Relaxed crystal structures

Cs2PoCl6 (Fm-3m), relaxed in r2SCAN+rVV10:
{"group": "Fm-3m", "cell": {"a": 10.457}, "sites": [["Cs", "8c", 0.25, 0.25, 0.25], ["Po", "4a", 0, 0, 0], ["Cl", "24e", 0.2493, 0, 0]]}

CsLi2Cl3 (P-4m2), relaxed in r2SCAN+rVV10:
{"group": "P-4m2", "cell": {"a": 3.999, "c": 9.254}, "sites": [["Cs", "1a", 0, 0, 0], ["Li", "2g", 0, 0.5, 0.3653], ["Cl", "2f", 0.5, 0.5, 0.22], ["Cl", "1d", 0, 0, 0.5]]}

CsCa2Cl5 (I4/mcm), relaxed in r2SCAN+rVV10:
{"group": "I4/mcm", "cell": {"a": 7.775, "c": 14.491}, "sites": [["Cs", "4a", 0, 0, 0.25], ["Ca", "8h", 0.161, 0.661, 0], ["Cl", "4c", 0, 0, 0], ["Cl", "16l", 0.1463, 0.6463, 0.3815]]}

CsLi4Cl5 (P-4m2), relaxed in r2SCAN+rVV10:
{"group": "P-4m2", "cell": {"a": 3.956, "c": 14.572}, "sites": [["Cs", "1a", 0, 0, 0], ["Li", "2g", 0, 0.5, 0.2346], ["Li", "2g", 0, 0.5, 0.5889], ["Cl", "2f", 0.5, 0.5, 0.1411], ["Cl", "2e", 0, 0, 0.3225], ["Cl", "1c", 0.5, 0.5, 0.5]]}
